Relaxed structures from a DFT study of these cases:
- W(CO)6 adsorbed on bare TiN(100)
- the reaction W(CO)6 → W(CO)5* + CO* on bare TiN(100)

They can include metastable forms and reference structures, such as a clean host or a free molecule. Learned potentials proposed many of the starting structures, and made any amorphous part.

A slab (C6N52O6Ti52W), relaxed in r2SCAN+rVV10 with the first 52 atoms held:
117
Lattice="10.77 0 0 0 10.77 0 0 0 27.5" pbc="T T F"
N 0 0 6
Ti 2.071 0.414 6
N 4.142 0.828 6
Ti 6.214 1.243 6
N 8.285 1.657 6
Ti 10.356 2.071 6
N 1.657 2.485 6
Ti 3.728 2.9 6
N 5.799 3.314 6
Ti 7.87 3.728 6
N 9.942 4.142 6
Ti 1.243 4.557 6
N 3.314 4.971 6
Ti 5.385 5.385 6
N 7.456 5.799 6
Ti 9.527 6.214 6
N 0.828 6.628 6
Ti 2.9 7.042 6
N 4.971 7.456 6
Ti 7.042 7.87 6
N 9.113 8.285 6
Ti 0.414 8.699 6
N 2.485 9.113 6
Ti 4.557 9.527 6
N 6.628 9.942 6
Ti 8.699 10.356 6
Ti 0 0 8.112
N 2.071 0.414 8.112
Ti 4.142 0.828 8.112
N 6.214 1.243 8.112
Ti 8.285 1.657 8.112
N 10.356 2.071 8.112
Ti 1.657 2.485 8.112
N 3.728 2.9 8.112
Ti 5.799 3.314 8.112
N 7.87 3.728 8.112
Ti 9.942 4.142 8.112
N 1.243 4.557 8.112
Ti 3.314 4.971 8.112
N 5.385 5.385 8.112
Ti 7.456 5.799 8.112
N 9.527 6.214 8.112
Ti 0.828 6.628 8.112
N 2.9 7.042 8.112
Ti 4.971 7.456 8.112
N 7.042 7.87 8.112
Ti 9.113 8.285 8.112
N 0.414 8.699 8.112
Ti 2.485 9.113 8.112
N 4.557 9.527 8.112
Ti 6.628 9.942 8.112
N 8.699 10.356 8.112
N 0 0.001 10.239
Ti 2.073 0.413 10.221
N 4.145 0.825 10.237
Ti 6.213 1.257 10.222
N 8.283 1.661 10.244
Ti 10.35 2.082 10.226
N 1.657 2.486 10.236
Ti 3.734 2.903 10.227
Ti 7.865 3.755 10.249
N 9.936 4.145 10.241
Ti 1.222 4.555 10.221
N 3.314 4.97 10.239
Ti 5.419 5.384 10.24
Ti 9.499 6.209 10.249
N 0.826 6.625 10.243
Ti 2.921 7.042 10.226
N 4.979 7.452 10.25
Ti 7.055 7.84 10.242
Ti 0.41 8.692 10.222
N 2.487 9.111 10.239
Ti 4.566 9.512 10.226
N 6.632 9.94 10.239
Ti 8.702 10.344 10.228
N 5.802 3.315 10.256
N 7.455 5.8 10.284
N 9.116 8.281 10.256
Ti 0.006 0.006 12.232
Ti 4.139 0.818 12.232
Ti 8.289 1.649 12.233
Ti 1.66 2.484 12.229
Ti 3.313 4.966 12.227
Ti 0.843 6.626 12.231
Ti 2.48 9.114 12.234
Ti 6.632 9.945 12.229
Ti 5.792 3.281 12.298
Ti 9.952 4.134 12.292
N 5.333 5.335 12.29
Ti 4.927 7.486 12.34
N 7.069 7.937 12.291
Ti 9.145 8.303 12.299
N 2.072 0.415 12.381
N 6.215 1.234 12.372
N 10.361 2.058 12.361
N 3.717 2.889 12.376
N 7.869 3.707 12.361
N 1.252 4.554 12.355
N 9.547 6.223 12.359
N 2.892 7.04 12.382
N 0.428 8.703 12.375
N 4.554 9.535 12.382
N 8.705 10.367 12.378
Ti 7.412 5.828 12.504
C 6.407 6.498 14.249
O 5.38 7.181 14.366
O 10.027 4.091 14.536
O 5.885 3.325 14.744
O 9.137 8.199 14.745
C 9.124 4.69 14.997
C 6.502 4.115 15.347
C 8.645 7.327 15.348
W 7.661 5.662 15.893
C 6.21 6.635 17.025
O 5.408 7.175 17.627
C 8.484 5.109 17.662
O 8.94 4.803 18.668

A slab (C6N52O6Ti52W), relaxed in r2SCAN+rVV10 with the first 52 atoms held:
117
Lattice="10.77 0 0 0 10.77 0 0 0 27.5" pbc="T T F"
N 0 0 6
Ti 2.071 0.414 6
N 4.142 0.828 6
Ti 6.214 1.243 6
N 8.285 1.657 6
Ti 10.356 2.071 6
N 1.657 2.485 6
Ti 3.728 2.9 6
N 5.799 3.314 6
Ti 7.87 3.728 6
N 9.942 4.142 6
Ti 1.243 4.557 6
N 3.314 4.971 6
Ti 5.385 5.385 6
N 7.456 5.799 6
Ti 9.527 6.214 6
N 0.828 6.628 6
Ti 2.9 7.042 6
N 4.971 7.456 6
Ti 7.042 7.87 6
N 9.113 8.285 6
Ti 0.414 8.699 6
N 2.485 9.113 6
Ti 4.557 9.527 6
N 6.628 9.942 6
Ti 8.699 10.356 6
Ti 0 0 8.112
N 2.071 0.414 8.112
Ti 4.142 0.828 8.112
N 6.214 1.243 8.112
Ti 8.285 1.657 8.112
N 10.356 2.071 8.112
Ti 1.657 2.485 8.112
N 3.728 2.9 8.112
Ti 5.799 3.314 8.112
N 7.87 3.728 8.112
Ti 9.942 4.142 8.112
N 1.243 4.557 8.112
Ti 3.314 4.971 8.112
N 5.385 5.385 8.112
Ti 7.456 5.799 8.112
N 9.527 6.214 8.112
Ti 0.828 6.628 8.112
N 2.9 7.042 8.112
Ti 4.971 7.456 8.112
N 7.042 7.87 8.112
Ti 9.113 8.285 8.112
N 0.414 8.699 8.112
Ti 2.485 9.113 8.112
N 4.557 9.527 8.112
Ti 6.628 9.942 8.112
N 8.699 10.356 8.112
Ti 2.077 0.388 10.25
Ti 6.207 1.24 10.227
N 8.285 1.656 10.236
Ti 10.362 2.06 10.226
N 1.659 2.481 10.244
Ti 3.729 2.886 10.222
N 5.797 3.317 10.238
Ti 7.869 3.729 10.221
N 9.942 4.142 10.239
Ti 1.24 4.568 10.228
N 3.31 4.972 10.239
Ti 5.376 5.4 10.226
N 7.454 5.801 10.239
Ti 9.532 6.22 10.222
Ti 2.887 7.072 10.242
N 4.963 7.461 10.25
Ti 7.02 7.87 10.226
N 9.115 8.287 10.243
Ti 0.442 8.703 10.248
Ti 4.523 9.528 10.24
N 6.627 9.942 10.239
Ti 8.719 10.358 10.221
N 0.006 10.768 10.241
N 4.14 0.827 10.256
N 0.825 6.632 10.256
N 2.487 9.112 10.284
Ti 8.281 1.659 12.229
Ti 1.652 2.493 12.233
Ti 5.802 3.324 12.232
Ti 9.936 4.137 12.232
Ti 3.308 4.967 12.229
Ti 7.462 5.798 12.234
Ti 9.099 8.286 12.231
Ti 6.629 9.946 12.227
Ti 10.759 0.007 12.292
Ti 4.151 0.862 12.299
Ti 0.797 6.61 12.299
N 2.873 6.976 12.291
Ti 5.015 7.426 12.34
N 4.609 9.578 12.29
N 2.072 0.435 12.361
N 6.225 1.253 12.376
N 10.35 2.084 12.361
N 3.727 2.909 12.372
N 7.869 3.728 12.381
N 1.236 4.545 12.378
N 5.387 5.377 12.382
N 9.514 6.209 12.375
N 7.049 7.872 12.382
N 0.394 8.69 12.359
N 8.69 10.358 12.355
Ti 2.529 9.085 12.503
C 3.535 8.418 14.247
O 4.562 7.736 14.367
O 10.685 0.054 14.537
O 4.055 0.816 14.74
O 0.803 6.714 14.743
C 0.817 10.224 14.998
C 3.439 0.027 15.345
C 1.296 7.586 15.346
W 2.28 9.25 15.892
C 3.731 8.283 17.027
O 4.535 7.749 17.632
C 1.455 9.803 17.661
O 0.999 10.11 18.667

A slab (C6N52O6Ti52W), relaxed in r2SCAN+rVV10 with the first 52 atoms held:
117
Lattice="10.77 0 0 0 10.77 0 0 0 27.5" pbc="T T F"
N 0 0 6
Ti 2.071 0.414 6
N 4.142 0.828 6
Ti 6.214 1.243 6
N 8.285 1.657 6
Ti 10.356 2.071 6
N 1.657 2.485 6
Ti 3.728 2.9 6
N 5.799 3.314 6
Ti 7.87 3.728 6
N 9.942 4.142 6
Ti 1.243 4.557 6
N 3.314 4.971 6
Ti 5.385 5.385 6
N 7.456 5.799 6
Ti 9.527 6.214 6
N 0.828 6.628 6
Ti 2.9 7.042 6
N 4.971 7.456 6
Ti 7.042 7.87 6
N 9.113 8.285 6
Ti 0.414 8.699 6
N 2.485 9.113 6
Ti 4.557 9.527 6
N 6.628 9.942 6
Ti 8.699 10.356 6
Ti 0 0 8.112
N 2.071 0.414 8.112
Ti 4.142 0.828 8.112
N 6.214 1.243 8.112
Ti 8.285 1.657 8.112
N 10.356 2.071 8.112
Ti 1.657 2.485 8.112
N 3.728 2.9 8.112
Ti 5.799 3.314 8.112
N 7.87 3.728 8.112
Ti 9.942 4.142 8.112
N 1.243 4.557 8.112
Ti 3.314 4.971 8.112
N 5.385 5.385 8.112
Ti 7.456 5.799 8.112
N 9.527 6.214 8.112
Ti 0.828 6.628 8.112
N 2.9 7.042 8.112
Ti 4.971 7.456 8.112
N 7.042 7.87 8.112
Ti 9.113 8.285 8.112
N 0.414 8.699 8.112
Ti 2.485 9.113 8.112
N 4.557 9.527 8.112
Ti 6.628 9.942 8.112
N 8.699 10.356 8.112
Ti 2.06 0.411 10.228
N 4.147 0.83 10.244
Ti 6.24 1.248 10.25
Ti 10.326 2.059 10.242
N 1.655 2.481 10.239
Ti 3.742 2.901 10.222
Ti 7.87 3.694 10.24
N 9.937 4.134 10.25
Ti 1.228 4.548 10.226
N 3.311 4.968 10.238
Ti 5.388 5.379 10.227
N 7.456 5.799 10.239
Ti 9.528 6.192 10.226
N 0.827 6.626 10.238
Ti 2.899 7.04 10.221
N 4.971 7.456 10.236
Ti 7.04 7.891 10.221
N 9.11 8.287 10.243
Ti 0.407 8.703 10.222
N 2.486 9.113 10.239
Ti 4.568 9.533 10.226
N 6.63 9.948 10.241
Ti 8.695 10.384 10.249
N 8.286 1.658 10.284
N 5.8 3.311 10.256
N 10.766 10.767 10.256
Ti 4.134 0.824 12.233
Ti 1.66 2.481 12.229
Ti 3.304 4.974 12.232
Ti 7.452 5.8 12.227
Ti 0.83 6.633 12.234
Ti 4.969 7.453 12.229
Ti 9.111 8.27 12.231
Ti 2.491 9.107 12.232
N 10.422 2.044 12.292
Ti 5.766 3.321 12.298
N 7.82 3.78 12.29
Ti 9.971 4.187 12.34
Ti 6.619 9.932 12.292
Ti 0.019 10.738 12.298
N 2.082 0.408 12.378
N 6.192 1.244 12.362
N 3.719 2.899 12.373
N 1.251 4.559 12.381
N 5.375 5.396 12.376
N 9.525 6.221 12.382
N 2.9 7.041 12.381
N 7.039 7.861 12.355
N 0.418 8.685 12.375
N 4.544 9.522 12.361
N 8.708 10.336 12.359
Ti 8.314 1.702 12.505
C 8.982 2.708 14.249
O 9.665 3.735 14.365
O 6.574 9.855 14.536
O 5.811 3.231 14.745
O 10.686 10.746 14.746
C 7.174 10.758 14.995
C 9.812 0.468 15.347
C 6.6 2.612 15.346
W 8.148 1.452 15.89
C 9.118 2.903 17.022
O 9.657 3.706 17.624
C 7.597 0.63 17.66
O 7.292 0.176 18.667

A slab (C6N52O6Ti52W), relaxed in r2SCAN+rVV10 with the first 52 atoms held:
117
Lattice="10.77 0 0 0 10.77 0 0 0 27.5" pbc="T T F"
N 0 0 6
Ti 2.071 0.414 6
N 4.142 0.828 6
Ti 6.214 1.243 6
N 8.285 1.657 6
Ti 10.356 2.071 6
N 1.657 2.485 6
Ti 3.728 2.9 6
N 5.799 3.314 6
Ti 7.87 3.728 6
N 9.942 4.142 6
Ti 1.243 4.557 6
N 3.314 4.971 6
Ti 5.385 5.385 6
N 7.456 5.799 6
Ti 9.527 6.214 6
N 0.828 6.628 6
Ti 2.9 7.042 6
N 4.971 7.456 6
Ti 7.042 7.87 6
N 9.113 8.285 6
Ti 0.414 8.699 6
N 2.485 9.113 6
Ti 4.557 9.527 6
N 6.628 9.942 6
Ti 8.699 10.356 6
Ti 0 0 8.112
N 2.071 0.414 8.112
Ti 4.142 0.828 8.112
N 6.214 1.243 8.112
Ti 8.285 1.657 8.112
N 10.356 2.071 8.112
Ti 1.657 2.485 8.112
N 3.728 2.9 8.112
Ti 5.799 3.314 8.112
N 7.87 3.728 8.112
Ti 9.942 4.142 8.112
N 1.243 4.557 8.112
Ti 3.314 4.971 8.112
N 5.385 5.385 8.112
Ti 7.456 5.799 8.112
N 9.527 6.214 8.112
Ti 0.828 6.628 8.112
N 2.9 7.042 8.112
Ti 4.971 7.456 8.112
N 7.042 7.87 8.112
Ti 9.113 8.285 8.112
N 0.414 8.699 8.112
Ti 2.485 9.113 8.112
N 4.557 9.527 8.112
Ti 6.628 9.942 8.112
N 8.699 10.356 8.112
Ti 2.067 0.43 10.213
N 4.142 0.828 10.235
Ti 6.208 1.269 10.226
N 8.286 1.662 10.234
Ti 10.366 2.078 10.217
N 1.661 2.489 10.236
Ti 3.727 2.925 10.244
Ti 7.848 3.734 10.23
N 9.946 4.145 10.242
Ti 5.365 5.385 10.165
Ti 9.525 6.211 10.238
Ti 2.919 7.016 10.24
Ti 7.025 7.854 10.219
N 9.11 8.282 10.237
Ti 0.421 8.69 10.217
N 2.487 9.111 10.236
Ti 4.562 9.502 10.216
N 6.628 9.949 10.236
Ti 8.701 10.356 10.214
N 0.002 10.769 10.232
N 5.791 3.327 10.258
Ti 1.275 4.561 10.252
N 3.324 4.97 10.264
N 7.443 5.796 10.256
N 0.831 6.624 10.252
N 4.973 7.448 10.263
Ti 4.135 0.809 12.22
Ti 8.303 1.659 12.225
Ti 9.954 4.135 12.233
Ti 9.113 8.3 12.228
Ti 2.466 9.114 12.223
Ti 6.65 9.966 12.227
Ti 10.769 10.762 12.225
Ti 1.639 2.442 12.284
N 3.734 2.872 12.35
Ti 5.824 3.235 12.31
Ti 7.534 5.807 12.263
Ti 0.8 6.653 12.292
N 2.888 7.058 12.309
N 7.062 7.885 12.345
N 2.067 0.399 12.359
N 6.222 1.23 12.366
N 10.348 2.06 12.363
N 7.886 3.725 12.37
N 1.224 4.55 12.362
Ti 3.227 4.929 12.36
N 9.519 6.216 12.398
Ti 4.969 7.601 12.378
N 0.41 8.711 12.371
N 4.559 9.548 12.385
N 8.704 10.359 12.38
N 5.449 5.308 12.879
C 4.791 5.797 13.98
O 5 7.069 14.275
O 1.684 2.499 14.565
O 1.1 6.641 14.686
O 5.931 3.016 14.751
C 2.384 3.391 14.881
C 1.997 6.038 15.127
C 5.087 3.624 15.276
W 3.516 4.819 15.626
C 4.535 6.213 16.819
C 2.806 4.139 17.393
O 5.034 6.935 17.543
O 2.411 3.727 18.388

A slab (C6N52O6Ti52W), relaxed in r2SCAN+rVV10 with the first 52 atoms held:
117
Lattice="10.77 0 0 0 10.77 0 0 0 27.5" pbc="T T F"
N 0 0 6
Ti 2.071 0.414 6
N 4.142 0.828 6
Ti 6.214 1.243 6
N 8.285 1.657 6
Ti 10.356 2.071 6
N 1.657 2.485 6
Ti 3.728 2.9 6
N 5.799 3.314 6
Ti 7.87 3.728 6
N 9.942 4.142 6
Ti 1.243 4.557 6
N 3.314 4.971 6
Ti 5.385 5.385 6
N 7.456 5.799 6
Ti 9.527 6.214 6
N 0.828 6.628 6
Ti 2.9 7.042 6
N 4.971 7.456 6
Ti 7.042 7.87 6
N 9.113 8.285 6
Ti 0.414 8.699 6
N 2.485 9.113 6
Ti 4.557 9.527 6
N 6.628 9.942 6
Ti 8.699 10.356 6
Ti 0 0 8.112
N 2.071 0.414 8.112
Ti 4.142 0.828 8.112
N 6.214 1.243 8.112
Ti 8.285 1.657 8.112
N 10.356 2.071 8.112
Ti 1.657 2.485 8.112
N 3.728 2.9 8.112
Ti 5.799 3.314 8.112
N 7.87 3.728 8.112
Ti 9.942 4.142 8.112
N 1.243 4.557 8.112
Ti 3.314 4.971 8.112
N 5.385 5.385 8.112
Ti 7.456 5.799 8.112
N 9.527 6.214 8.112
Ti 0.828 6.628 8.112
N 2.9 7.042 8.112
Ti 4.971 7.456 8.112
N 7.042 7.87 8.112
Ti 9.113 8.285 8.112
N 0.414 8.699 8.112
Ti 2.485 9.113 8.112
N 4.557 9.527 8.112
Ti 6.628 9.942 8.112
N 8.699 10.356 8.112
N 0 0.001 10.239
Ti 2.073 0.413 10.221
N 4.145 0.825 10.237
Ti 6.213 1.257 10.221
N 8.283 1.661 10.244
Ti 10.35 2.082 10.226
N 1.657 2.486 10.236
Ti 3.734 2.903 10.227
Ti 7.865 3.755 10.25
N 9.936 4.145 10.241
Ti 1.222 4.555 10.221
N 3.314 4.97 10.239
Ti 5.419 5.385 10.24
Ti 9.499 6.209 10.249
N 0.826 6.625 10.243
Ti 2.921 7.042 10.226
N 4.979 7.452 10.25
Ti 7.055 7.841 10.242
Ti 0.41 8.692 10.222
N 2.487 9.111 10.239
Ti 4.566 9.512 10.226
N 6.632 9.94 10.239
Ti 8.702 10.344 10.228
N 5.802 3.315 10.256
N 7.455 5.8 10.284
N 9.116 8.281 10.256
Ti 0.006 0.006 12.232
Ti 4.139 0.818 12.232
Ti 8.289 1.649 12.233
Ti 1.66 2.484 12.229
Ti 3.313 4.967 12.227
Ti 0.843 6.626 12.231
Ti 2.48 9.114 12.234
Ti 6.633 9.945 12.229
Ti 5.792 3.281 12.298
Ti 9.952 4.134 12.292
N 5.333 5.335 12.29
Ti 4.927 7.486 12.34
N 7.069 7.937 12.291
Ti 9.145 8.304 12.298
N 2.072 0.415 12.381
N 6.215 1.234 12.372
N 10.361 2.058 12.361
N 3.717 2.889 12.376
N 7.869 3.707 12.361
N 1.252 4.554 12.355
N 9.547 6.223 12.359
N 2.893 7.04 12.382
N 0.428 8.703 12.375
N 4.554 9.535 12.382
N 8.705 10.367 12.378
Ti 7.412 5.828 12.505
C 6.407 6.498 14.249
O 5.38 7.181 14.366
O 10.026 4.09 14.536
O 5.886 3.324 14.745
O 9.136 8.201 14.744
C 9.124 4.69 14.997
C 6.503 4.114 15.347
C 8.644 7.328 15.347
W 7.661 5.662 15.891
C 6.208 6.63 17.025
O 5.403 7.165 17.627
C 8.488 5.112 17.66
O 8.947 4.807 18.665

A slab (C6N52O6Ti52W), relaxed in r2SCAN+rVV10 with the first 52 atoms held:
117
Lattice="10.77 0 0 0 10.77 0 0 0 27.5" pbc="T T F"
N 0 0 6
Ti 2.071 0.414 6
N 4.142 0.828 6
Ti 6.214 1.243 6
N 8.285 1.657 6
Ti 10.356 2.071 6
N 1.657 2.485 6
Ti 3.728 2.9 6
N 5.799 3.314 6
Ti 7.87 3.728 6
N 9.942 4.142 6
Ti 1.243 4.557 6
N 3.314 4.971 6
Ti 5.385 5.385 6
N 7.456 5.799 6
Ti 9.527 6.214 6
N 0.828 6.628 6
Ti 2.9 7.042 6
N 4.971 7.456 6
Ti 7.042 7.87 6
N 9.113 8.285 6
Ti 0.414 8.699 6
N 2.485 9.113 6
Ti 4.557 9.527 6
N 6.628 9.942 6
Ti 8.699 10.356 6
Ti 0 0 8.112
N 2.071 0.414 8.112
Ti 4.142 0.828 8.112
N 6.214 1.243 8.112
Ti 8.285 1.657 8.112
N 10.356 2.071 8.112
Ti 1.657 2.485 8.112
N 3.728 2.9 8.112
Ti 5.799 3.314 8.112
N 7.87 3.728 8.112
Ti 9.942 4.142 8.112
N 1.243 4.557 8.112
Ti 3.314 4.971 8.112
N 5.385 5.385 8.112
Ti 7.456 5.799 8.112
N 9.527 6.214 8.112
Ti 0.828 6.628 8.112
N 2.9 7.042 8.112
Ti 4.971 7.456 8.112
N 7.042 7.87 8.112
Ti 9.113 8.285 8.112
N 0.414 8.699 8.112
Ti 2.485 9.113 8.112
N 4.557 9.527 8.112
Ti 6.628 9.942 8.112
N 8.699 10.356 8.112
N 0.003 0.005 10.242
Ti 2.08 0.401 10.226
N 4.145 0.827 10.243
Ti 6.204 1.242 10.223
N 8.283 1.652 10.239
Ti 10.356 2.067 10.224
N 1.66 2.487 10.231
Ti 3.736 2.887 10.218
N 5.8 3.314 10.236
Ti 7.867 3.728 10.217
N 9.94 4.146 10.237
Ti 1.242 4.564 10.221
N 3.316 4.969 10.233
Ti 5.385 5.39 10.222
N 7.454 5.798 10.241
Ti 9.522 6.239 10.231
N 0.83 6.625 10.241
Ti 2.903 7.058 10.225
N 4.971 7.456 10.244
Ti 7.033 7.868 10.219
N 2.484 9.113 10.244
Ti 4.545 9.526 10.24
N 6.625 9.942 10.242
Ti 8.708 10.334 10.231
N 9.108 8.285 10.287
Ti 0.418 8.7 10.27
Ti 0.002 0.117 12.248
Ti 8.269 1.662 12.232
Ti 1.668 2.513 12.223
Ti 5.799 3.312 12.234
Ti 9.931 4.124 12.232
Ti 3.335 4.959 12.223
Ti 7.454 5.768 12.237
Ti 0.862 6.52 12.247
Ti 6.596 9.963 12.239
N 2.059 0.431 12.319
Ti 4.14 0.857 12.294
N 2.893 7.022 12.319
Ti 4.988 7.432 12.293
Ti 2.604 9.13 12.276
N 6.22 1.25 12.383
N 10.352 2.077 12.395
N 3.729 2.907 12.374
N 7.866 3.727 12.384
N 1.246 4.555 12.392
N 5.384 5.368 12.374
N 9.53 6.2 12.356
N 7.034 7.863 12.411
Ti 8.959 8.262 12.379
N 0.47 8.712 12.418
N 4.58 9.537 12.374
N 8.697 10.371 12.354
C 0.314 8.681 13.798
O 9.858 8.437 14.194
O 3.783 0.655 14.636
O 4.573 7.478 14.633
C 3.54 7.979 14.878
C 3.022 10.567 14.882
W 1.917 8.999 15.437
C 0.989 7.243 16.052
C 0.387 10.263 16.056
O 10.356 0.243 16.37
O 0.54 6.242 16.365
C 2.796 9.166 17.236
O 3.281 9.254 18.273
